Relaxed point defects in AlF3 (P4/nmm)

Each is one defect in a periodic cell, named by the atoms that it adds and removes. Nearby atoms may have rearranged, and its site needn't be the most stable one. Unless it was free, the lattice is the bulk crystal's, which may come from another functional.

O in place of one F atom (Al32F95O, charge +1, atomic moments summing to 1.7 μB), relaxed in r2SCAN:
128
Lattice="0 10.1996 -7.1884 10.1996 0 -7.1884 -10.1996 0 -7.1884" pbc="T T T"
F -0.782 7.657 -18.635
F -2.547 9.417 -18.635
F 1.282 6.377 -17.961
F 1.29 8.903 -17.983
F -2.542 7.658 -16.815
Al 2.551 5.98 -16.73
Al 2.545 9.314 -16.735
F 2.539 7.644 -16.131
F 1.245 9.673 -15.553
F -0.517 3.842 -15.527
F 1.261 5.603 -15.528
F 3.844 5.611 -15.531
F -6.358 9.684 -15.527
F 3.843 9.673 -15.549
F -3.862 6.339 -15.037
F -1.234 6.336 -15.038
Al -2.548 7.651 -15.041
F 6.321 8.944 -15.038
F -3.862 8.967 -15.038
F -1.235 8.962 -15.026
Al -0.021 5.127 -14.382
Al -5.073 10.179 -14.381
O 1.252 1.257 -13.794
Al 2.723 2.723 -13.704
F 1.259 3.821 -13.711
F 3.952 3.951 -13.63
F 7.641 7.639 -13.264
F -1.249 0.503 -13.223
F -3.845 4.569 -13.216
F -1.237 4.562 -13.206
F 0.537 6.341 -13.201
F -5.628 6.352 -13.214
F 4.608 6.39 -13.224
F -2.55 7.649 -13.25
F -9.691 8.952 -13.223
F -5.638 8.962 -13.205
F 0.53 8.955 -13.198
F 4.574 8.969 -13.198
F -2.544 2.54 -12.624
F -7.658 7.651 -12.621
F 2.551 7.664 -12.604
Al -2.575 0.882 -12.006
F 2.511 2.511 -11.965
Al -2.554 4.213 -12.02
Al -9.317 7.625 -12.006
Al -5.985 7.644 -12.018
Al 0.881 7.658 -12.009
Al 4.223 7.665 -12.016
F -2.549 5.875 -11.442
F 7.66 5.881 -11.424
F -4.324 7.65 -11.441
Al -2.554 7.645 -11.431
Al 7.647 7.647 -11.422
F -0.782 7.652 -11.429
F 5.882 7.658 -11.425
F -2.548 9.417 -11.427
F -3.823 1.283 -10.774
F -1.295 1.288 -10.797
F -3.811 3.8 -10.783
F -1.298 3.798 -10.785
F 6.407 3.806 -10.786
F 8.923 3.816 -10.775
F -6.398 6.388 -10.78
F 1.292 6.402 -10.779
F 3.805 6.407 -10.784
F -6.4 8.9 -10.783
F 3.816 8.922 -10.773
F 1.282 8.917 -10.748
Al -7.645 2.555 -10.165
F 4.318 2.551 -10.169
F 2.55 4.318 -10.168
F 2.546 0.778 -10.147
F -5.885 2.549 -10.127
F 0.778 2.542 -10.147
Al 2.548 2.548 -10.132
F -7.652 4.316 -10.127
Al 5.981 2.551 -9.553
Al 2.549 5.982 -9.552
F -2.574 7.625 -9.641
Al -0.886 2.544 -9.547
Al -4.22 2.552 -9.543
Al 9.315 2.569 -9.55
Al 2.569 9.316 -9.55
F -2.556 2.542 -8.945
F 7.658 2.537 -8.934
F 2.533 7.66 -8.932
F -0.53 1.243 -8.364
F 5.618 1.248 -8.37
F -0.526 3.842 -8.36
F 5.622 3.849 -8.369
F 1.247 5.619 -8.369
F 3.847 5.623 -8.367
F -4.598 1.263 -8.339
F 9.723 1.267 -8.289
F -7.63 2.571 -8.286
F 2.556 2.558 -8.329
F -4.589 3.846 -8.345
F 1.266 9.729 -8.292
F -3.879 6.322 -7.906
F -1.257 6.319 -7.85
Al -2.602 7.597 -7.873
F -1.292 8.905 -7.943
Al -0.166 10.033 -7.259
Al 0.002 0.001 -7.187
Al 5.091 0.004 -7.195
Al -5.054 5.146 -7.202
Al 0.003 5.091 -7.195
Al 5.1 5.1 -7.194
F 1.238 1.242 -6.543
F 3.866 1.243 -6.536
F -6.381 1.258 -6.522
Al 2.553 2.553 -6.536
F 1.244 3.868 -6.537
F 3.866 3.865 -6.535
F -3.859 0.536 -6.011
F -1.245 0.525 -6.008
F 6.359 0.523 -6.035
F -3.808 4.608 -6.037
F -1.23 4.573 -6.011
F 0.522 6.36 -6.035
F -2.533 2.55 -5.418
Al -2.541 0.88 -4.821
F 2.544 2.544 -4.756
Al -2.534 4.222 -4.829
F -3.797 1.294 -3.591
F -1.282 1.283 -3.56
F 2.543 0.788 -2.912
F 0.788 2.541 -2.911

O in place of one F atom (Al32F95O, atomic moments summing to 0.8 μB), relaxed in r2SCAN:
128
Lattice="0 10.1996 -7.1884 10.1996 0 -7.1884 -10.1996 0 -7.1884" pbc="T T T"
F 0.477 8.96 -20.331
F -0.786 7.486 -18.62
F -2.391 9.415 -18.603
F 3.747 8.967 -18.011
F 1.23 8.847 -17.921
F -2.554 7.645 -16.81
Al 2.584 5.984 -16.737
Al 2.522 9.321 -16.736
F 2.567 7.652 -16.129
F 1.249 5.569 -15.6
F -6.313 9.708 -15.603
F 3.867 9.744 -15.612
F -0.561 3.83 -15.497
F 3.849 5.654 -15.508
F 1.274 9.627 -15.483
F -3.852 6.328 -15.024
F -1.228 6.335 -15.038
Al -2.543 7.648 -15.033
F -3.855 8.962 -15.03
F -1.227 8.965 -15.037
F 6.342 8.965 -15.038
Al 0.008 0.005 -14.365
Al 0.001 5.095 -14.382
Al -5.091 10.198 -14.374
F 1.227 1.258 -13.7
Al 2.55 2.557 -13.718
F 1.234 3.867 -13.713
F 3.868 3.865 -13.724
F -1.264 0.563 -13.253
F -3.854 4.498 -13.264
F 0.584 6.352 -13.276
F -5.676 8.936 -13.264
F 4.519 8.936 -13.271
F -1.251 4.631 -13.161
F 4.619 6.34 -13.159
F -2.554 7.655 -13.244
F 7.651 7.656 -13.239
F -5.563 6.34 -13.147
F 0.471 8.964 -13.146
F -2.544 2.544 -12.613
F -7.65 7.645 -12.612
F 2.544 7.644 -12.621
Al -2.521 0.875 -12.01
Al -2.587 4.217 -12.02
Al -9.32 7.62 -12.009
Al 0.865 7.601 -12.029
Al -5.979 7.682 -12.014
Al 4.213 7.683 -12.021
F 2.569 2.559 -11.94
F -0.805 7.411 -11.461
F -2.762 5.877 -11.443
F 7.49 5.88 -11.426
Al -2.557 7.641 -11.419
Al 7.646 7.648 -11.416
F -4.319 7.834 -11.425
F 5.879 7.805 -11.437
F -2.365 9.407 -11.432
F -1.232 1.35 -10.82
F -3.861 3.746 -10.815
F 6.333 3.745 -10.82
F -8.853 6.343 -10.81
F 1.337 6.333 -10.806
F 3.758 8.969 -10.824
F -3.757 1.236 -10.746
F -1.352 3.873 -10.75
F 8.855 3.862 -10.746
F -6.331 6.45 -10.745
F 3.855 6.455 -10.746
O 1.15 8.865 -10.697
Al -7.645 2.56 -10.15
F 0.786 2.73 -10.15
F -7.504 4.326 -10.155
F 2.373 0.781 -10.145
F -5.879 2.412 -10.12
F 4.318 2.37 -10.123
Al 2.551 2.547 -10.148
F 2.73 4.315 -10.118
Al -0.873 2.586 -9.555
Al 9.324 2.573 -9.551
F -2.541 7.641 -9.624
Al -4.213 2.519 -9.543
Al 5.983 2.517 -9.547
Al 2.581 5.98 -9.545
Al 2.534 9.333 -9.535
F -2.54 2.54 -8.952
F 7.654 2.559 -8.952
F 2.516 7.654 -8.95
F -0.453 1.25 -8.414
F -4.602 3.858 -8.399
F 5.565 3.865 -8.422
F 1.251 5.565 -8.4
F -4.52 1.261 -8.302
F 5.691 1.267 -8.293
F 2.532 2.533 -8.326
F -7.661 2.566 -8.326
F -0.576 3.846 -8.312
F 3.85 5.706 -8.305
F 1.315 9.659 -8.246
F -3.856 6.336 -7.842
F -1.226 6.34 -7.838
Al -2.541 7.652 -7.845
F -1.218 8.961 -7.846
Al 0.003 0.004 -7.19
Al 5.104 0 -7.189
Al -5.093 5.101 -7.187
Al 0.001 5.097 -7.183
Al 5.1 5.101 -7.19
F 3.847 3.873 -6.552
F -6.341 1.234 -6.546
F 1.237 1.229 -6.518
F 3.871 1.241 -6.534
Al 2.547 2.546 -6.533
F 1.226 3.852 -6.528
F -1.268 0.574 -6.081
F -3.839 4.53 -6.062
F 0.578 6.355 -6.062
F -3.859 0.468 -5.956
F 6.342 0.461 -5.959
F -1.243 4.622 -5.966
F -2.552 2.545 -5.423
Al -2.516 0.873 -4.824
F 2.563 2.55 -4.756
Al -2.579 4.216 -4.824
F -3.747 1.228 -3.552
F -1.233 1.346 -3.633
F 2.412 0.79 -2.951
F 0.786 2.693 -2.954
F -0.473 1.237 -1.217

O in place of one F atom (Al32F95O, charge +2, atomic moments summing to 0.9 μB), loosely relaxed in r2SCAN:
128
Lattice="0 10.1996 -7.1884 10.1996 0 -7.1884 -10.1996 0 -7.1884" pbc="T T T"
F -0.776 7.655 -18.688
F -2.553 9.423 -18.686
F 1.292 8.909 -17.923
F 3.819 8.915 -17.853
F -2.534 7.665 -16.833
Al 2.53 9.27 -16.664
F 2.509 7.596 -16.1
F 1.177 5.528 -15.659
F 3.791 5.55 -15.548
F 1.155 9.63 -15.494
F -0.602 3.762 -15.423
F -6.434 9.597 -15.425
F 3.727 9.689 -15.37
F -3.932 6.268 -15.255
Al -2.672 7.526 -15.069
F -1.326 6.242 -15.031
F -1.385 8.807 -15.036
F -3.952 8.876 -15.03
F 6.285 8.914 -15.041
Al -0.256 9.941 -14.475
Al -0.01 5.094 -14.385
Al -5.019 5.18 -14.367
Al -5.106 10.19 -14.385
Al 5.147 10.174 -14.369
F 1.271 1.276 -13.875
Al 2.578 2.579 -13.777
F 1.291 3.897 -13.741
F 3.887 3.887 -13.635
F -3.682 4.707 -13.262
F 0.589 6.436 -13.346
F -5.494 6.516 -13.264
F -2.685 7.513 -13.266
F 7.568 7.567 -13.254
F -1.177 0.584 -13.168
F 4.608 6.397 -13.234
F -9.609 9.025 -13.17
F 0.554 9.024 -13.214
F -1.114 4.631 -13.057
F -5.569 9.08 -13.06
F 4.611 9.051 -13.097
F -2.49 2.598 -12.591
F -7.601 7.706 -12.59
F 2.585 7.687 -12.617
Al -2.518 0.908 -12.03
F 2.459 2.46 -12.015
Al -2.491 4.254 -11.964
Al 0.909 7.643 -12.046
Al -9.291 7.683 -12.031
Al -5.945 7.705 -11.964
Al 4.238 7.656 -11.983
F -0.782 7.651 -11.554
F -2.562 9.417 -11.548
F 7.648 5.879 -11.381
Al -2.551 7.647 -11.419
F 5.88 7.64 -11.381
Al 7.65 7.65 -11.436
F -2.527 5.886 -11.312
F -4.313 7.659 -11.315
F -3.807 1.301 -10.837
F -3.806 3.81 -10.795
F 6.358 3.81 -10.767
F -8.904 6.394 -10.835
F -6.392 6.39 -10.795
F 1.299 6.352 -10.846
F 3.809 6.355 -10.765
F 1.298 8.876 -10.784
F -1.293 1.289 -10.732
F -1.28 3.815 -10.665
F 8.877 3.803 -10.705
F 3.806 8.871 -10.703
F -5.906 2.545 -10.28
Al 2.515 2.515 -10.304
F -7.664 4.294 -10.281
F 4.266 2.543 -10.151
F 2.533 4.266 -10.153
Al -7.676 2.524 -10.105
F 2.53 0.784 -9.999
F 0.784 2.519 -9.996
Al -4.261 2.532 -9.59
Al 5.949 2.53 -9.562
Al -7.67 5.938 -9.59
Al 2.527 5.949 -9.563
F -2.464 7.736 -9.621
Al -0.929 2.527 -9.475
Al 9.267 2.522 -9.501
Al 2.525 9.267 -9.501
F -2.604 2.51 -8.913
F 7.583 2.516 -8.924
F 2.513 7.584 -8.922
F -4.671 1.179 -8.47
F 5.543 1.173 -8.441
F 9.588 1.173 -8.37
F -4.647 3.792 -8.359
F 1.169 5.541 -8.445
F 1.176 9.595 -8.372
F -0.574 1.153 -8.302
F -7.528 2.672 -8.343
F 5.498 3.753 -8.27
F 3.752 5.497 -8.271
O 2.675 2.676 -8.203
F -0.511 3.724 -8.18
F -3.891 6.307 -7.939
F -1.286 6.282 -7.851
Al -2.577 7.621 -7.853
F 1.745 1.75 -7.65
F -1.27 8.926 -7.728
Al -5.096 5.102 -7.2
Al -0.025 5.146 -7.181
Al -0.014 10.185 -7.189
F -6.306 1.289 -6.553
F 3.964 1.46 -6.478
F 1.462 3.968 -6.479
Al 2.895 2.896 -6.258
F -3.77 0.591 -6.153
F 4.095 4.094 -6.15
F 6.428 0.589 -6.11
F 0.589 6.43 -6.113
F -1.18 0.542 -6.023
F -3.798 4.607 -6.046
F -1.142 4.612 -5.905
F -2.506 2.583 -5.43
Al -2.559 0.907 -4.856
Al -2.539 4.236 -4.795
F 2.357 2.359 -4.734
F -3.851 1.302 -3.658
F -1.326 1.294 -3.594
F 2.547 0.759 -2.834
F 0.759 2.538 -2.83

One interstitial Cl atom (Al32ClF96, charge -1), loosely relaxed in r2SCAN:
129
Lattice="0 10.1996 -7.1884 10.1996 0 -7.1884 -10.1996 0 -7.1884" pbc="T T T"
F -0.806 7.612 -18.52
F -2.609 9.391 -18.509
F 1.286 8.835 -17.958
F 1.285 6.406 -17.916
F -2.602 7.584 -16.775
Al 2.537 9.323 -16.761
Al 2.572 5.993 -16.734
F 2.577 7.666 -16.116
F 1.243 9.677 -15.557
F 3.855 9.694 -15.579
F -0.516 3.85 -15.502
F 1.266 5.637 -15.549
F 3.874 5.65 -15.543
F -6.358 9.694 -15.494
F -1.237 8.964 -15.056
F -1.227 6.341 -15.002
Al -2.551 7.649 -15.009
F -3.862 8.969 -15.019
F 6.311 8.967 -14.97
F -3.863 6.335 -14.947
Al 0.037 5.105 -14.356
Al 5.131 5.131 -14.354
Al -0.011 10.187 -14.381
Al 5.055 10.195 -14.352
Al -5.116 5.082 -14.342
Al 10.06 10.064 -14.323
Al 2.697 2.689 -13.83
F 1.335 3.982 -13.713
F 3.983 3.984 -13.58
F -3.867 4.526 -13.187
F -1.232 4.54 -13.219
F -5.665 6.328 -13.183
F 0.485 6.368 -13.159
F 4.602 6.397 -13.191
F -2.5 7.709 -13.221
F 7.653 7.658 -13.214
F 0.509 8.932 -13.203
F 4.484 8.935 -13.212
F -5.649 8.962 -13.218
F -2.531 2.497 -12.628
F 2.522 7.623 -12.578
F -7.694 7.661 -12.629
Cl 0.743 0.787 -12.523
Al -2.623 0.826 -12.006
F 2.678 2.682 -11.979
Al -2.521 4.179 -12.038
Al -9.367 7.581 -12.01
Al -6.014 7.674 -12.035
Al 0.863 7.67 -11.97
Al 4.191 7.665 -11.982
F -2.526 5.869 -11.497
F -4.327 7.66 -11.489
F 7.66 5.855 -11.42
Al -2.561 7.635 -11.4
F 5.858 7.646 -11.408
Al 7.631 7.629 -11.387
F -0.788 7.673 -11.353
F -2.541 9.409 -11.337
F -3.747 3.827 -10.773
F -1.261 3.795 -10.807
F 6.399 3.794 -10.764
F 3.793 6.395 -10.758
F -6.374 6.452 -10.768
F -6.395 8.935 -10.804
F 1.296 8.964 -10.771
F -3.803 1.29 -10.732
F -1.381 1.275 -10.748
F 6.414 1.275 -10.731
F 1.268 6.423 -10.721
F 3.777 8.932 -10.75
F -5.796 2.578 -10.337
F -7.628 4.407 -10.337
F 2.561 0.79 -10.151
Al 2.559 2.562 -10.194
F 0.787 2.545 -10.137
F 4.335 2.548 -10.098
Al -7.564 2.638 -10.119
F 2.532 4.338 -10.092
Al -0.883 2.535 -9.566
F -2.652 7.536 -9.619
Al 5.995 2.545 -9.512
Al 9.364 2.516 -9.473
Al -4.211 2.576 -9.549
Al 2.542 5.999 -9.507
Al 2.514 9.368 -9.473
F -2.541 2.59 -8.926
F 7.664 2.572 -8.931
F 2.574 7.669 -8.927
F -4.563 1.267 -8.365
F -7.104 3.105 -8.434
F -4.559 3.878 -8.361
F -0.506 3.86 -8.394
F 9.572 1.182 -8.292
F -0.543 1.251 -8.347
F 5.647 1.262 -8.294
F 2.54 2.535 -8.336
F 5.629 3.861 -8.34
F 3.857 5.63 -8.335
F 1.258 5.657 -8.29
F 1.166 9.569 -8.308
F -1.306 8.893 -8.045
F -3.86 6.341 -7.817
F -1.235 6.311 -7.775
Al -2.564 7.636 -7.832
F -8.511 1.637 -7.547
Al -5.088 0.035 -7.169
Al -0.005 5.057 -7.164
F 3.789 1.211 -6.55
F 1.213 3.792 -6.557
F 1.204 1.204 -6.532
F -6.192 1.34 -6.507
Al 2.519 2.519 -6.533
F 3.844 3.841 -6.519
F 8.482 0.211 -6.213
F 0.237 8.497 -6.217
F -3.814 0.471 -5.979
F -1.251 0.488 -5.991
F -1.262 4.474 -6.029
F -3.798 4.593 -6.011
F 6.122 0.551 -5.862
F 0.546 6.128 -5.861
F -2.569 2.513 -5.393
Al -2.527 0.856 -4.777
Al -2.531 4.185 -4.801
F 2.488 2.494 -4.747
F -1.238 1.289 -3.572
F -1.263 3.77 -3.569
F 2.597 0.856 -2.803
F 0.856 2.591 -2.791

One interstitial Cl atom (Al32ClF96, charge +1), loosely relaxed in r2SCAN:
129
Lattice="0 10.1996 -7.1884 10.1996 0 -7.1884 -10.1996 0 -7.1884" pbc="T T T"
F -0.775 7.662 -18.59
F -2.538 9.423 -18.588
F 1.289 6.4 -17.962
F 1.295 8.911 -17.978
F -2.598 7.599 -16.827
Al 2.555 9.327 -16.757
Al 2.552 5.998 -16.739
F 2.57 7.669 -16.132
F -0.503 3.859 -15.576
F 3.856 5.64 -15.554
F -6.338 9.699 -15.579
F 1.267 9.692 -15.555
F 3.875 9.729 -15.598
F 1.258 5.649 -15.537
F -1.234 8.962 -15.057
F -3.883 6.316 -15.045
F -1.243 6.333 -15.042
Al -2.551 7.647 -15.038
F 6.316 8.935 -15.005
F -3.865 8.955 -15.043
Al 0.005 0.004 -14.372
Al -5.102 5.096 -14.358
Al 0.004 5.103 -14.384
F 1.243 1.243 -13.709
Al 2.559 2.558 -13.729
F 1.251 3.873 -13.728
F 3.889 3.889 -13.726
F 4.47 9.014 -13.264
F -1.26 0.514 -13.214
F -3.848 4.566 -13.214
F -1.25 4.557 -13.231
F -5.63 6.349 -13.211
F 0.51 6.347 -13.192
F 4.579 6.397 -13.233
F -2.547 7.653 -13.246
F 7.664 7.663 -13.239
F -9.679 8.94 -13.216
F -5.643 8.947 -13.233
F 0.53 8.951 -13.219
F -2.562 2.537 -12.637
F -7.659 7.633 -12.635
F 2.541 7.615 -12.607
Al 4.219 7.756 -12.119
Al -2.547 0.879 -12.012
Al -2.544 4.208 -12.029
Al -9.318 7.652 -12.012
Al -5.989 7.655 -12.029
Al 0.858 7.66 -12.023
F 2.609 2.61 -11.941
F 7.704 5.866 -11.496
F 5.868 7.702 -11.495
F -2.546 5.873 -11.442
Al -2.56 7.638 -11.418
F -4.325 7.656 -11.442
F -0.785 7.652 -11.412
Al 7.667 7.664 -11.425
F -2.547 9.414 -11.409
F -3.798 1.288 -10.774
F -1.287 1.294 -10.79
F 6.404 1.311 -10.772
F -3.796 3.803 -10.791
F -1.28 3.806 -10.807
F 6.411 3.794 -10.789
Cl 5.106 5.105 -10.797
F -6.395 6.404 -10.788
F 1.311 6.404 -10.771
F 3.796 6.41 -10.786
F -6.393 8.919 -10.806
F 1.298 8.908 -10.789
F 3.803 8.893 -10.806
F 2.546 0.783 -10.182
F 0.783 2.543 -10.18
Al 2.542 2.542 -10.153
Al -7.631 2.568 -10.161
F 4.341 2.503 -10.082
F -5.866 2.55 -10.137
F -7.645 4.333 -10.137
F 2.503 4.341 -10.08
Al 9.35 2.546 -9.557
Al -4.202 2.551 -9.552
Al -0.873 2.554 -9.568
F -2.559 7.639 -9.621
Al 2.547 9.35 -9.557
Al 5.99 2.447 -9.458
Al 2.447 5.99 -9.457
F 7.668 2.588 -8.97
F 2.587 7.668 -8.968
F -2.531 2.573 -8.946
F -0.511 1.266 -8.365
F 9.68 1.255 -8.361
F -4.562 3.856 -8.368
F -0.473 3.873 -8.407
F 1.257 9.683 -8.362
F 5.738 1.189 -8.313
F -4.548 1.258 -8.348
F 2.542 2.541 -8.34
F -7.646 2.552 -8.334
F 5.63 3.808 -8.346
F 3.807 5.631 -8.343
F 1.188 5.736 -8.313
F -1.234 8.962 -7.857
F -3.86 6.337 -7.839
F -1.263 6.315 -7.816
Al -2.544 7.654 -7.848
Al -5.095 0.003 -7.196
Al 0.004 0.003 -7.208
Al 5.103 0.003 -7.194
Al -5.089 5.109 -7.223
Al 0.003 5.102 -7.194
F 3.891 1.269 -6.573
F 1.269 3.89 -6.574
F 3.868 3.868 -6.553
F 1.242 1.243 -6.534
F -6.326 1.25 -6.538
Al 2.552 2.552 -6.542
F -1.185 4.47 -6.076
F -3.852 0.506 -6.002
F -1.248 0.525 -6.029
F 6.332 0.476 -5.981
F -3.801 4.576 -6.047
F 0.481 6.332 -5.984
F -2.581 2.538 -5.422
Al -2.443 4.216 -4.931
Al -2.539 0.856 -4.835
F 2.567 2.567 -4.77
F -1.29 1.298 -3.602
F -1.305 3.802 -3.619
F 2.556 0.792 -2.983
F 0.793 2.555 -2.98

One interstitial Cl atom (Al32ClF96, charge +3), loosely relaxed in r2SCAN:
129
Lattice="0 10.1996 -7.1884 10.1996 0 -7.1884 -10.1996 0 -7.1884" pbc="T T T"
F -0.772 7.58 -18.665
F -2.555 9.431 -18.589
F 1.301 8.875 -18.022
F -2.508 7.6 -16.871
Al 2.551 9.317 -16.784
Al 2.519 5.983 -16.724
F 2.532 7.647 -16.149
F 1.252 9.714 -15.625
F 3.841 9.674 -15.587
F 1.25 5.582 -15.507
F -0.498 3.812 -15.43
F 3.802 5.613 -15.439
F -6.396 9.689 -15.439
F -1.232 6.302 -15.199
F -3.727 8.908 -15.192
F -3.85 6.316 -15.072
Al -2.478 7.57 -15.105
F 6.346 8.971 -15.067
F -1.188 8.913 -15.029
Al -4.915 9.94 -14.559
Al -0.104 5.224 -14.388
Al 5.081 10.198 -14.407
Al 1.771 2.546 -13.578
F 1.014 1.048 -13.474
F 1.01 4.046 -13.478
F 4.139 3.725 -13.304
F 0.453 6.477 -13.278
F -2.537 7.589 -13.304
F 7.661 7.697 -13.304
F -9.748 8.818 -13.276
F -1.356 0.408 -13.24
F -3.895 4.558 -13.221
F -1.356 4.691 -13.238
F 4.721 6.328 -13.222
F -5.623 6.363 -13.239
F 4.566 8.933 -13.242
F -5.483 8.971 -13.223
F 0.612 9.014 -13.225
F -2.548 2.547 -12.638
F 2.583 7.616 -12.632
F -7.616 7.674 -12.633
Al -2.596 0.874 -12.033
F 2.434 2.552 -12.005
Al -2.598 4.221 -12.033
Al -9.3 7.592 -12.044
Al -5.964 7.607 -12.007
Al 0.899 7.7 -12.042
Al 4.236 7.69 -12.006
F 7.593 5.892 -11.526
Al -2.534 7.618 -11.467
F -0.772 7.706 -11.474
Al 7.667 7.677 -11.467
F -2.599 9.402 -11.534
F -2.568 5.864 -11.398
F -4.306 7.619 -11.445
F 5.895 7.689 -11.447
F -3.86 1.285 -10.787
F -1.332 1.311 -10.804
F -3.863 3.804 -10.789
F -1.336 3.79 -10.801
F 6.464 3.789 -10.83
F -8.898 6.339 -10.796
F 1.306 6.415 -10.834
F 3.83 6.403 -10.814
F -6.375 8.895 -10.816
F 1.3 8.949 -10.789
F 9.012 3.825 -10.705
F -6.386 6.36 -10.746
F 3.813 8.936 -10.746
F 4.338 2.54 -10.294
F 2.563 0.785 -10.227
Al -7.656 2.546 -10.22
F 2.579 4.311 -10.227
Al 2.542 2.549 -10.124
F 0.771 2.556 -10.127
F -5.926 2.545 -10.023
F -7.628 4.28 -10.012
F -2.51 7.701 -9.682
Al -4.233 2.546 -9.588
Al -0.912 2.549 -9.554
Al 5.975 2.545 -9.559
Al 2.555 5.978 -9.594
Al 9.341 2.547 -9.452
Al 2.52 9.311 -9.533
F 7.652 2.545 -8.96
F 2.538 7.648 -8.956
F -2.609 2.547 -8.927
F -0.582 1.241 -8.37
F 5.597 1.242 -8.417
F 2.627 2.549 -8.362
F 5.591 3.845 -8.415
F -0.587 3.853 -8.365
F 1.252 5.577 -8.44
F 3.843 5.621 -8.394
F -4.65 1.212 -8.339
F -4.651 3.884 -8.339
F 1.249 9.712 -8.318
F 9.706 1.283 -8.242
F -3.726 6.381 -8.005
F -1.235 8.992 -8.005
F -7.678 2.547 -7.908
Al -2.479 7.721 -7.916
F -1.187 6.381 -7.846
Al -4.919 5.355 -7.371
Al 0.036 0 -7.235
Al 0.036 5.095 -7.236
Al 5.082 5.094 -7.219
Al -0.103 10.071 -7.199
F 3.855 1.231 -6.551
F 1.242 1.261 -6.596
Al 2.562 2.549 -6.568
F 1.241 3.836 -6.596
F 3.854 3.866 -6.547
F -3.826 0.665 -6.113
F -6.062 1.39 -6.101
F -3.826 4.427 -6.109
F -1.213 0.513 -6.022
F 6.304 0.53 -6.028
Cl -4.898 2.556 -5.984
F -1.215 4.587 -6.02
F 0.613 6.284 -6.043
F -2.442 2.549 -5.383
Al -2.38 0.86 -4.756
F 2.525 2.546 -4.773
Al -2.379 4.236 -4.752
F -3.738 1.304 -3.648
F -1.19 1.271 -3.519
F 2.567 0.813 -2.826
F 0.825 2.547 -2.792

One interstitial Cl atom (Al32ClF96, atomic moments summing to 0.9 μB), relaxed in r2SCAN:
129
Lattice="0 10.1996 -7.1884 10.1996 0 -7.1884 -10.1996 0 -7.1884" pbc="T T T"
F -0.799 7.568 -18.595
F -2.552 9.387 -18.513
F 1.256 8.904 -18.018
F 3.774 8.95 -18.006
F -2.546 7.575 -16.786
Al 2.515 9.337 -16.777
Al 2.571 6.002 -16.735
F 2.535 7.677 -16.149
F 1.248 5.625 -15.576
F 1.224 9.674 -15.578
F 3.831 9.714 -15.604
F -0.545 3.857 -15.488
F 3.839 5.657 -15.505
F -6.402 9.747 -15.461
F -3.883 8.938 -15.061
F -3.856 6.316 -14.982
F -1.221 6.335 -14.966
Al -2.55 7.636 -15.017
F -1.249 8.965 -15.035
F 6.303 8.955 -14.987
Al -5.105 5.079 -14.353
Al 0.045 5.094 -14.352
Al 5.147 5.155 -14.367
Al 9.956 10.036 -14.409
Al -0.004 10.179 -14.379
Al 5.032 10.19 -14.37
Al 2.832 2.71 -13.756
F 1.372 3.903 -13.768
F 3.996 4.03 -13.567
F -9.855 8.769 -13.291
F -3.838 4.492 -13.235
F -1.194 4.513 -13.183
F -5.609 6.332 -13.166
F 0.553 6.324 -13.17
F 4.671 6.407 -13.166
F 7.634 7.647 -13.237
F -2.544 7.709 -13.229
F 0.537 8.91 -13.22
F 4.461 8.936 -13.232
F -5.636 8.981 -13.213
Cl 0.405 1.275 -12.588
F -2.537 2.47 -12.629
F 2.548 7.606 -12.576
F -7.667 7.667 -12.638
Al -2.684 0.808 -12.01
F 2.673 2.636 -11.958
Al -2.534 4.168 -12.043
Al -9.34 7.602 -12.024
Al 0.883 7.646 -11.987
Al -5.989 7.68 -12.03
Al 4.207 7.683 -11.974
F -2.577 5.858 -11.512
F -4.321 7.712 -11.451
F 7.583 5.855 -11.427
Al -2.553 7.629 -11.415
F -0.779 7.603 -11.403
Al 7.633 7.62 -11.395
F 5.866 7.726 -11.391
F -2.462 9.402 -11.328
F -1.363 1.261 -10.775
F -3.786 3.793 -10.799
F -1.295 3.785 -10.786
F 6.379 3.762 -10.799
F -8.889 6.397 -10.778
F -6.364 6.457 -10.756
F 1.285 8.931 -10.769
F -3.816 1.268 -10.729
F 8.912 3.807 -10.741
F 1.3 6.403 -10.737
F 3.827 6.427 -10.73
F 3.769 8.954 -10.74
F -5.833 2.525 -10.285
F -7.578 4.38 -10.25
F 2.484 0.801 -10.18
Al 2.563 2.572 -10.154
F 4.331 2.475 -10.108
Al -7.593 2.61 -10.141
F 0.779 2.597 -10.114
F 2.606 4.34 -10.114
Al -4.226 2.562 -9.55
F -2.626 7.532 -9.634
Al -0.898 2.542 -9.539
Al 5.989 2.525 -9.528
Al 9.337 2.561 -9.489
Al 2.557 6.002 -9.509
Al 2.504 9.353 -9.477
F -2.561 2.582 -8.934
F 7.654 2.561 -8.924
F 2.548 7.673 -8.902
F -4.536 1.233 -8.388
F -0.555 1.233 -8.363
F -7.268 2.873 -8.368
F -4.63 3.859 -8.375
F 5.593 3.852 -8.378
F 5.659 1.247 -8.297
F 9.641 1.247 -8.264
F 2.543 2.557 -8.332
F -0.542 3.836 -8.345
F 1.238 5.616 -8.348
F 3.839 5.647 -8.304
F 1.116 9.607 -8.335
F -1.301 8.851 -8.051
F -3.881 6.33 -7.877
Al -2.597 7.605 -7.855
F -1.266 6.294 -7.799
Al -5.043 0.022 -7.175
Al -0.007 5.07 -7.177
F -8.336 1.308 -6.987
F 1.214 1.22 -6.56
F 3.787 1.222 -6.559
F -6.004 1.429 -6.458
Al 2.521 2.537 -6.532
F 1.227 3.836 -6.541
F 3.853 3.845 -6.509
F 8.443 0.167 -6.232
F -3.762 4.569 -6.075
F -3.73 0.42 -6.006
F -1.192 0.5 -5.966
F -1.219 4.535 -5.975
F 0.555 6.27 -5.99
F 6.095 0.528 -5.863
F -2.525 2.511 -5.396
Al -2.491 0.847 -4.779
Al -2.539 4.187 -4.814
F 2.474 2.503 -4.745
F -3.764 1.254 -3.557
F -1.223 1.305 -3.547
F 2.51 0.842 -2.802
F 0.838 2.625 -2.771
